Relaxed structures from a DFT study of the etch step *HfCl3 + *O + HF(g) + H2O(g) → *HfCl3-F + *O-H + H2O(g) (HF splitting its H-F bond over HfCl3 and O, with H2O as the proton's relay) on chlorinated monoclinic HfO2(-111), with 2.3 terminal Cl and 6.9 bridging Cl per nm²

They can include metastable forms and reference structures, such as a clean host or a free molecule. Learned potentials proposed many of the starting structures, and made any amorphous part.

A slab (Cl24FH3Hf36O61), relaxed in r2SCAN+rVV10 with the first 42 atoms held:
125
Lattice="11.8704 0 0 -4.9449 11.0328 0 0 0 27.5" pbc="T T F"
Cl 4.511 2.11 6
Cl -1.092 5.788 6.001
Cl 5.171 9.465 6
Cl -0.351 2.509 6.469
Cl 5.913 6.187 6.468
Cl 0.31 9.863 6.469
Cl 7.944 3.608 6.684
Cl 2.34 7.286 6.684
Cl -3.265 10.963 6.684
Cl 7.888 0.628 6.99
Cl 2.283 4.305 6.99
Cl -3.322 7.982 6.99
O 10.39 0.469 8.192
Hf 9.594 2.335 8.177
O 4.785 4.146 8.191
Hf 3.989 6.012 8.177
O -0.821 7.824 8.192
Hf -1.616 9.69 8.177
Hf 3.752 2.41 8.281
Hf -1.853 6.087 8.281
Hf 4.413 9.765 8.281
O 4.139 0.48 8.472
O -1.466 4.158 8.473
O 4.799 7.835 8.473
Hf 6.124 0.074 8.667
Hf 0.519 3.752 8.666
Hf 6.784 7.429 8.666
O 1.78 2.051 8.759
O 8.045 5.729 8.76
O 2.44 9.406 8.759
Hf 0.452 0.42 8.874
Hf 6.717 4.098 8.874
Hf 1.112 7.775 8.874
O 5.896 2.092 9.122
O 0.29 5.77 9.121
O 6.556 9.447 9.121
O -0.585 2.196 9.509
O 5.681 5.873 9.509
O 0.076 9.551 9.509
O 8.383 2.891 9.671
O 2.777 6.569 9.671
O -2.828 10.246 9.671
O 3.758 2.916 10.391
O -1.838 6.599 10.386
O 4.421 10.287 10.37
O 1.028 3.863 10.748
O 7.28 7.542 10.738
O 6.614 0.196 10.751
O 0.232 0.295 10.985
O 6.494 3.971 10.981
O 0.884 7.642 10.992
Hf 5.441 2.034 11.278
Hf -0.152 5.707 11.278
Hf 6.096 9.387 11.27
O -1.402 4.091 11.439
O 4.845 7.763 11.437
O 4.194 0.407 11.463
Hf -0.265 2.312 11.633
Hf 8.538 3.493 11.65
Hf 5.985 5.991 11.618
Hf 2.918 7.155 11.661
Hf 0.374 9.686 11.667
Hf -2.682 10.839 11.683
O 9.679 1.698 11.834
O 4.062 5.365 11.821
O -1.54 9.041 11.864
Hf 8.429 0.068 11.955
Hf 2.826 3.728 11.99
Hf -2.794 7.419 11.956
O 1.766 1.809 12.316
O 8.025 5.509 12.278
O 2.402 9.189 12.271
O 7.251 1.928 12.486
O 1.634 5.572 12.521
O -3.98 9.266 12.481
O 4.5 2.835 12.884
O -1.1 6.521 12.888
O 5.135 10.174 12.858
O -0.111 2.92 13.64
O 6.159 6.597 13.63
O 8.875 3.625 13.731
O 3.233 7.259 13.741
O 0.482 10.219 13.741
O -2.347 10.911 13.779
O 7.989 0.017 14.108
O -3.193 7.384 14.111
O 2.377 3.654 14.165
O 0.159 0.08 14.408
Hf 1.557 1.653 14.439
Hf 7.812 5.372 14.398
Hf 2.197 9.047 14.383
Hf 7.758 2.047 14.516
O 6.491 3.761 14.457
O 0.867 7.407 14.493
Hf -3.498 9.399 14.534
Hf 2.137 5.683 14.567
O 9.725 1.641 14.809
O 4.124 5.278 14.763
Hf -1.102 7.057 14.935
Hf 4.524 3.351 14.981
Hf 5.14 10.731 14.953
Hf -1.35 3.472 15.124
O -2.154 5.345 15.15
Hf 4.893 7.12 15.112
O -1.538 8.982 15.083
O 4.101 8.987 15.116
O 3.487 1.603 15.154
Hf -0.695 10.787 15.391
Cl 6.11 1.504 16.211
Cl 6.608 8.747 16.177
Cl 0.373 5.197 16.257
Cl 0.29 2.249 16.603
Cl 6.571 5.813 16.589
Cl 1.247 9.465 16.615
Cl -3.063 10.7 16.694
Cl 8.629 3.278 16.814
Cl 3.052 6.842 16.832
Cl 3.843 3.646 17.288
Cl 4.594 11.021 17.299
Cl -1.827 7.214 17.42
F 4.324 0.116 17.506
H -0.922 10.334 18.353
H -1.38 8.692 18.53
O -1.207 9.524 19.09
H -2.057 9.758 19.487

A slab (Cl24FH3Hf36O61), relaxed in r2SCAN+rVV10 with the first 42 atoms held:
125
Lattice="11.8704 0 0 -4.9449 11.0328 0 0 0 27.5" pbc="T T F"
Cl 4.511 2.11 6
Cl -1.092 5.788 6.001
Cl 5.171 9.465 6
Cl -0.351 2.509 6.469
Cl 5.913 6.187 6.468
Cl 0.31 9.863 6.469
Cl 7.944 3.608 6.684
Cl 2.34 7.286 6.684
Cl -3.265 10.963 6.684
Cl 7.888 0.628 6.99
Cl 2.283 4.305 6.99
Cl -3.322 7.982 6.99
O 10.39 0.469 8.192
Hf 9.594 2.335 8.177
O 4.785 4.146 8.191
Hf 3.989 6.012 8.177
O -0.821 7.824 8.192
Hf -1.616 9.69 8.177
Hf 3.752 2.41 8.281
Hf -1.853 6.087 8.281
Hf 4.413 9.765 8.281
O 4.139 0.48 8.472
O -1.466 4.158 8.473
O 4.799 7.835 8.473
Hf 6.124 0.074 8.667
Hf 0.519 3.752 8.666
Hf 6.784 7.429 8.666
O 1.78 2.051 8.759
O 8.045 5.729 8.76
O 2.44 9.406 8.759
Hf 0.452 0.42 8.874
Hf 6.717 4.098 8.874
Hf 1.112 7.775 8.874
O 5.896 2.092 9.122
O 0.29 5.77 9.121
O 6.556 9.447 9.121
O -0.585 2.196 9.509
O 5.681 5.873 9.509
O 0.076 9.551 9.509
O 8.383 2.891 9.671
O 2.777 6.569 9.671
O -2.828 10.246 9.671
O 3.762 2.917 10.392
O -1.843 6.601 10.385
O 4.424 10.283 10.37
O 6.617 0.197 10.749
O 1.028 3.863 10.746
O 7.279 7.541 10.741
O 0.231 0.295 10.986
O 6.493 3.971 10.981
O 0.885 7.643 10.993
Hf 5.449 2.029 11.267
Hf -0.163 5.716 11.285
Hf 6.102 9.383 11.269
O -1.403 4.088 11.435
O 4.844 7.761 11.44
O 4.197 0.413 11.46
Hf -0.266 2.311 11.632
Hf 8.54 3.496 11.648
Hf 5.986 5.992 11.62
Hf 2.918 7.153 11.661
Hf 0.373 9.689 11.675
Hf -2.681 10.843 11.682
O 9.678 1.697 11.839
O 4.061 5.359 11.831
O -1.539 9.048 11.856
Hf 8.433 0.063 11.952
Hf 2.812 3.729 11.977
Hf -2.78 7.418 11.969
O 1.764 1.818 12.308
O 8.022 5.508 12.28
O 2.405 9.185 12.273
O 7.251 1.929 12.482
O 1.631 5.57 12.521
O -3.974 9.267 12.481
O 4.502 2.828 12.887
O -1.106 6.52 12.885
O 5.138 10.173 12.857
O -0.104 2.922 13.642
O 6.14 6.579 13.637
O 8.88 3.622 13.73
O 3.236 7.245 13.744
O 0.491 10.234 13.741
O -2.352 10.943 13.772
O 7.996 0.021 14.105
O -3.214 7.375 14.126
O 2.39 3.651 14.158
O 0.157 0.082 14.405
Hf 1.559 1.647 14.441
Hf 7.822 5.377 14.399
Hf 2.188 9.045 14.384
Hf 7.773 2.045 14.502
O 6.492 3.757 14.453
O 0.867 7.404 14.512
Hf -3.497 9.4 14.53
Hf 2.126 5.688 14.56
O 9.732 1.641 14.816
O 4.11 5.265 14.83
Hf 4.527 3.34 14.918
Hf 5.14 10.726 14.949
Hf -1.106 7.065 15.004
O -1.525 8.997 14.961
Hf -1.338 3.469 15.127
O -2.145 5.333 15.144
Hf 4.891 7.12 15.125
O 4.097 8.984 15.105
O 3.484 1.613 15.211
Hf -0.708 10.77 15.422
Cl 6.109 1.512 16.193
Cl 6.595 8.765 16.177
Cl 0.398 5.156 16.265
Cl 0.287 2.211 16.61
Cl 6.594 5.829 16.593
Cl 1.248 9.486 16.606
Cl -3.025 10.654 16.68
Cl 8.626 3.28 16.82
Cl 3.047 6.864 16.847
Cl 4.536 11.017 17.292
Cl 3.902 3.7 17.367
Cl -1.708 7.346 17.353
F 4.311 0.066 17.544
H 4.666 0.831 18.41
H 4.625 2.47 18.648
O 4.93 1.643 19.15
H 5.89 1.697 19.247

A slab (Cl24FH3Hf36O61), relaxed in r2SCAN+rVV10 with the first 42 atoms held:
125
Lattice="11.8704 0 0 -4.9449 11.0328 0 0 0 27.5" pbc="T T F"
Cl 4.511 2.11 6
Cl -1.092 5.788 6.001
Cl 5.171 9.465 6
Cl -0.351 2.509 6.469
Cl 5.913 6.187 6.468
Cl 0.31 9.863 6.469
Cl 7.944 3.608 6.684
Cl 2.34 7.286 6.684
Cl -3.265 10.963 6.684
Cl 7.888 0.628 6.99
Cl 2.283 4.305 6.99
Cl -3.322 7.982 6.99
O 10.39 0.469 8.192
Hf 9.594 2.335 8.177
O 4.785 4.146 8.191
Hf 3.989 6.012 8.177
O -0.821 7.824 8.192
Hf -1.616 9.69 8.177
Hf 3.752 2.41 8.281
Hf -1.853 6.087 8.281
Hf 4.413 9.765 8.281
O 4.139 0.48 8.472
O -1.466 4.158 8.473
O 4.799 7.835 8.473
Hf 6.124 0.074 8.667
Hf 0.519 3.752 8.666
Hf 6.784 7.429 8.666
O 1.78 2.051 8.759
O 8.045 5.729 8.76
O 2.44 9.406 8.759
Hf 0.452 0.42 8.874
Hf 6.717 4.098 8.874
Hf 1.112 7.775 8.874
O 5.896 2.092 9.122
O 0.29 5.77 9.121
O 6.556 9.447 9.121
O -0.585 2.196 9.509
O 5.681 5.873 9.509
O 0.076 9.551 9.509
O 8.383 2.891 9.671
O 2.777 6.569 9.671
O -2.828 10.246 9.671
O 3.764 2.918 10.392
O -1.842 6.602 10.383
O 4.422 10.283 10.371
O 1.028 3.864 10.745
O 7.279 7.542 10.741
O 6.617 0.197 10.75
O 0.231 0.295 10.984
O 6.491 3.968 10.982
O 0.886 7.644 10.993
Hf 5.45 2.028 11.27
Hf -0.162 5.716 11.285
Hf 6.099 9.384 11.268
O -1.404 4.088 11.437
O 4.845 7.761 11.44
O 4.197 0.411 11.457
Hf -0.269 2.312 11.629
Hf 5.987 5.991 11.619
Hf 8.537 3.493 11.651
Hf 2.918 7.155 11.662
Hf 0.374 9.689 11.676
Hf -2.679 10.841 11.678
O 9.677 1.697 11.836
O 4.063 5.358 11.829
O -1.539 9.049 11.859
Hf 8.432 0.063 11.958
Hf 2.814 3.732 11.974
Hf -2.78 7.416 11.967
O 1.763 1.817 12.299
O 8.023 5.506 12.279
O 2.405 9.186 12.275
O 7.249 1.926 12.487
O 1.632 5.571 12.519
O -3.974 9.27 12.48
O 4.492 2.814 12.893
O -1.105 6.52 12.883
O 5.144 10.177 12.858
O -0.108 2.914 13.644
O 6.143 6.582 13.632
O 8.878 3.618 13.733
O 3.234 7.245 13.742
O 0.492 10.238 13.741
O -2.351 10.949 13.776
O 7.996 0.02 14.111
O -3.211 7.376 14.122
O 2.388 3.651 14.151
O 0.165 0.082 14.424
Hf 1.558 1.654 14.419
O 6.487 3.759 14.44
Hf 7.817 5.374 14.398
Hf 2.188 9.045 14.39
Hf 7.764 2.043 14.516
O 0.866 7.403 14.514
Hf -3.496 9.396 14.522
Hf 2.128 5.687 14.562
O 9.731 1.639 14.819
O 4.114 5.263 14.815
Hf 4.521 3.333 14.924
Hf -1.107 7.067 15.003
O -1.524 9.002 14.964
Hf 5.142 10.725 14.956
Hf -1.349 3.471 15.126
O -2.148 5.335 15.137
Hf 4.89 7.117 15.118
O 4.099 8.984 15.102
O 3.455 1.614 15.25
Hf -0.701 10.773 15.425
Cl 6.095 1.547 16.211
Cl 6.598 8.74 16.16
Cl 0.392 5.147 16.259
Cl 0.31 2.204 16.616
Cl 6.581 5.812 16.59
Cl 1.256 9.512 16.604
Cl -3.038 10.586 16.721
Cl 8.639 3.279 16.82
Cl 3.032 6.875 16.83
Cl 4.592 11.011 17.301
Cl 3.867 3.754 17.35
Cl -1.694 7.339 17.354
F 4.341 0.085 17.524
H 3.618 0.75 18.285
H 3.222 2.338 18.438
H 2.087 1.261 18.748
O 3.023 1.457 18.9

A slab (Cl24FHHf36O60), relaxed in r2SCAN+rVV10 with the first 42 atoms held:
122
Lattice="11.8704 0 0 -4.9449 11.0328 0 0 0 27.5" pbc="T T F"
Cl 4.511 2.11 6
Cl -1.092 5.788 6.001
Cl 5.171 9.465 6
Cl -0.351 2.509 6.469
Cl 5.913 6.187 6.468
Cl 0.31 9.863 6.469
Cl 7.944 3.608 6.684
Cl 2.34 7.286 6.684
Cl -3.265 10.963 6.684
Cl 7.888 0.628 6.99
Cl 2.283 4.305 6.99
Cl -3.322 7.982 6.99
O 10.39 0.469 8.192
Hf 9.594 2.335 8.177
O 4.785 4.146 8.191
Hf 3.989 6.012 8.177
O -0.821 7.824 8.192
Hf -1.616 9.69 8.177
Hf 3.752 2.41 8.281
Hf -1.853 6.087 8.281
Hf 4.413 9.765 8.281
O 4.139 0.48 8.472
O -1.466 4.158 8.473
O 4.799 7.835 8.473
Hf 6.124 0.074 8.667
Hf 0.519 3.752 8.666
Hf 6.784 7.429 8.666
O 1.78 2.051 8.759
O 8.045 5.729 8.76
O 2.44 9.406 8.759
Hf 0.452 0.42 8.874
Hf 6.717 4.098 8.874
Hf 1.112 7.775 8.874
O 5.896 2.092 9.122
O 0.29 5.77 9.121
O 6.556 9.447 9.121
O -0.585 2.196 9.509
O 5.681 5.873 9.509
O 0.076 9.551 9.509
O 8.383 2.891 9.671
O 2.777 6.569 9.671
O -2.828 10.246 9.671
O 3.767 2.914 10.402
O -1.842 6.61 10.384
O 4.428 10.282 10.368
O 6.617 0.199 10.75
O 1.03 3.866 10.743
O 7.282 7.549 10.745
O 0.227 0.291 10.979
O 6.485 3.965 10.986
O 0.884 7.64 10.996
Hf 5.452 2.017 11.272
Hf -0.164 5.72 11.286
Hf 6.103 9.384 11.271
O -1.407 4.089 11.425
O 4.843 7.756 11.432
O 4.198 0.406 11.451
Hf -0.283 2.312 11.613
Hf 8.534 3.5 11.649
Hf 5.987 5.993 11.619
Hf 2.919 7.149 11.662
Hf 0.378 9.686 11.688
Hf -2.675 10.844 11.682
O 9.671 1.697 11.833
O 4.067 5.34 11.836
O -1.54 9.055 11.87
Hf 8.434 0.056 11.952
Hf 2.802 3.723 11.975
Hf -2.779 7.424 11.971
O 1.737 1.82 12.287
O 8.025 5.513 12.271
O 2.419 9.178 12.256
O 7.248 1.93 12.478
O 1.631 5.56 12.523
O -3.961 9.291 12.487
O 4.459 2.736 12.929
O -1.109 6.513 12.885
O 5.142 10.169 12.855
O -0.125 2.912 13.639
O 6.151 6.604 13.621
O 8.884 3.63 13.727
O 3.23 7.245 13.737
O 0.508 10.205 13.733
O -2.327 11.025 13.814
O 8.001 0.021 14.099
O -3.21 7.386 14.127
O 2.395 3.637 14.156
O 0.151 0.084 14.405
Hf 1.47 1.663 14.397
O 6.491 3.785 14.399
Hf 7.825 5.395 14.392
Hf 2.176 9.041 14.377
Hf 7.77 2.045 14.496
O 0.871 7.383 14.52
Hf -3.476 9.419 14.54
Hf 2.133 5.681 14.566
O 9.729 1.64 14.803
O 4.139 5.275 14.763
Hf 4.557 3.389 14.898
O -1.508 8.987 14.937
Hf -1.1 7.054 15.012
Hf 5.123 10.722 14.96
Hf -1.362 3.471 15.144
Hf 4.893 7.136 15.107
O 4.084 8.986 15.102
O -2.154 5.336 15.158
O 3.336 1.639 15.484
Hf -0.696 10.706 15.528
Cl 6.077 1.539 16.142
Cl 6.588 8.746 16.143
Cl 0.399 5.125 16.258
H 3.287 1.959 16.432
Cl 0.285 2.182 16.604
Cl 6.578 5.814 16.576
Cl 1.299 9.482 16.614
Cl -3.05 10.532 16.74
Cl 8.606 3.265 16.802
Cl 3.06 6.823 16.823
Cl 3.871 3.661 17.294
Cl 4.56 11.016 17.286
F 4.328 0.096 17.42
Cl -1.648 7.351 17.352
